Relaxed point defects in V4SiC3 (P63/mmc)

Each is one defect in a periodic cell, named by the atoms that it adds and removes. Nearby atoms may have rearranged, and its site needn't be the most stable one. Unless it was free, the lattice is the bulk crystal's, which may come from another functional.

One C vacancy (C53Si18V72), relaxed in r2SCAN:
143
Lattice="-8.7765 0 0 4.3883 -7.6007 0 0 0 21.7517" pbc="T T T"
C -2.932 -5.079 0
C 0 -5.067 0.004
C 2.932 -5.079 0
C -1.456 -2.522 0
C 1.456 -2.522 0
C -5.865 0 0
C -2.912 0 0
V -1.49 -5.928 1.215
V 1.49 -5.928 1.215
V -5.871 -3.39 1.202
V -2.905 -3.39 1.202
V 0 -3.346 1.215
V -4.388 -0.821 1.202
V -4.388 -5.82 1.256
V -7.235 -0.89 1.256
V -1.542 -0.89 1.256
C -2.931 -6.759 2.405
C 2.931 -6.759 2.405
C 0 -6.75 2.429
C -4.388 -4.233 2.415
C -1.457 -4.226 2.429
C 1.457 -4.226 2.429
C -5.86 -1.684 2.415
C -2.917 -1.684 2.415
C 0 -1.683 2.405
V 0 0 3.437
V -1.458 -7.592 3.516
V 1.458 -7.592 3.516
V -2.916 -5.067 3.516
V 0 -5.067 3.49
V 2.916 -5.067 3.516
V -4.388 -2.534 3.481
V -1.458 -2.542 3.516
V 1.458 -2.542 3.516
Si -4.388 -5.95 5.43
Si -1.453 -5.906 5.433
Si 1.453 -5.906 5.433
Si -5.826 -3.364 5.431
Si -2.95 -3.364 5.431
Si 0 -3.389 5.433
Si -4.388 -0.873 5.431
Si -7.347 -0.825 5.43
Si -1.43 -0.825 5.43
V -5.85 -5.068 7.372
V -2.927 -5.068 7.372
V 0 -5.067 7.379
V -7.314 -2.532 7.372
V -4.388 -2.534 7.386
V -1.463 -2.532 7.372
V -5.852 -0.001 7.372
V -2.924 -0.001 7.372
V 0 0 7.392
C -2.923 -6.755 8.448
C 0 -6.758 8.445
C 2.923 -6.755 8.448
C -4.388 -4.224 8.448
C -1.464 -4.222 8.445
C 1.464 -4.222 8.445
C -5.853 -1.688 8.448
C -2.924 -1.688 8.448
C 0 -1.692 8.448
V -1.464 -5.912 9.65
V 1.464 -5.912 9.65
V -5.852 -3.379 9.649
V -2.924 -3.379 9.649
V 0 -3.377 9.65
V -4.388 -0.843 9.649
V -4.388 -5.909 9.651
V -7.312 -0.846 9.651
V -1.465 -0.846 9.651
C -2.925 -5.067 10.876
C 0 -5.067 10.876
C 2.925 -5.067 10.876
C -4.388 -2.534 10.876
C -1.463 -2.534 10.876
C 1.463 -2.534 10.876
C -5.851 0 10.876
C -2.926 0 10.876
C 0 0 10.876
V -2.923 -6.755 12.101
V 0 -6.758 12.102
V 2.923 -6.755 12.101
V -4.388 -4.224 12.102
V -1.464 -4.222 12.102
V 1.464 -4.222 12.102
V -5.852 -1.688 12.102
V -2.924 -1.688 12.102
V 0 -1.691 12.101
C -4.388 -5.909 13.303
C -1.464 -5.913 13.304
C 1.464 -5.913 13.304
C -5.853 -3.379 13.306
C -2.924 -3.379 13.306
C 0 -3.376 13.304
C -7.311 -0.846 13.303
C -4.388 -0.843 13.306
C -1.465 -0.846 13.303
V -1.464 -7.6 14.38
V 1.464 -7.6 14.38
V -2.925 -5.069 14.38
V 0 -5.067 14.365
V 2.925 -5.069 14.38
V -4.388 -2.534 14.373
V -1.461 -2.533 14.38
V 1.461 -2.533 14.38
V 0 0 14.359
Si -2.958 -6.775 16.322
Si 2.958 -6.775 16.322
Si 0 -6.728 16.321
Si -4.388 -4.212 16.319
Si -1.438 -4.237 16.321
Si 1.438 -4.237 16.321
Si -5.841 -1.695 16.319
Si -2.935 -1.695 16.319
Si 0 -1.651 16.322
V -5.846 -5.059 18.236
V -2.931 -5.059 18.236
V -7.304 -2.533 18.236
V -1.473 -2.533 18.236
V -5.846 -0.009 18.236
V -2.93 -0.009 18.236
V 0 -5.067 18.27
V -4.388 -2.534 18.262
V 0 0 18.314
C -4.388 -5.918 19.346
C -1.471 -5.917 19.337
C 1.471 -5.917 19.337
C -5.845 -3.375 19.322
C -2.931 -3.375 19.322
C 0 -3.368 19.337
C -4.388 -0.851 19.322
C -7.319 -0.841 19.346
C -1.457 -0.841 19.346
V -2.847 -6.711 20.496
V 2.847 -6.711 20.496
V -4.388 -4.254 20.537
V 0 -1.78 20.496
V -5.878 -1.673 20.537
V -2.898 -1.673 20.537
V 0 -6.78 20.55
V -1.483 -4.211 20.55
V 1.483 -4.211 20.55
C -4.388 -2.534 21.748
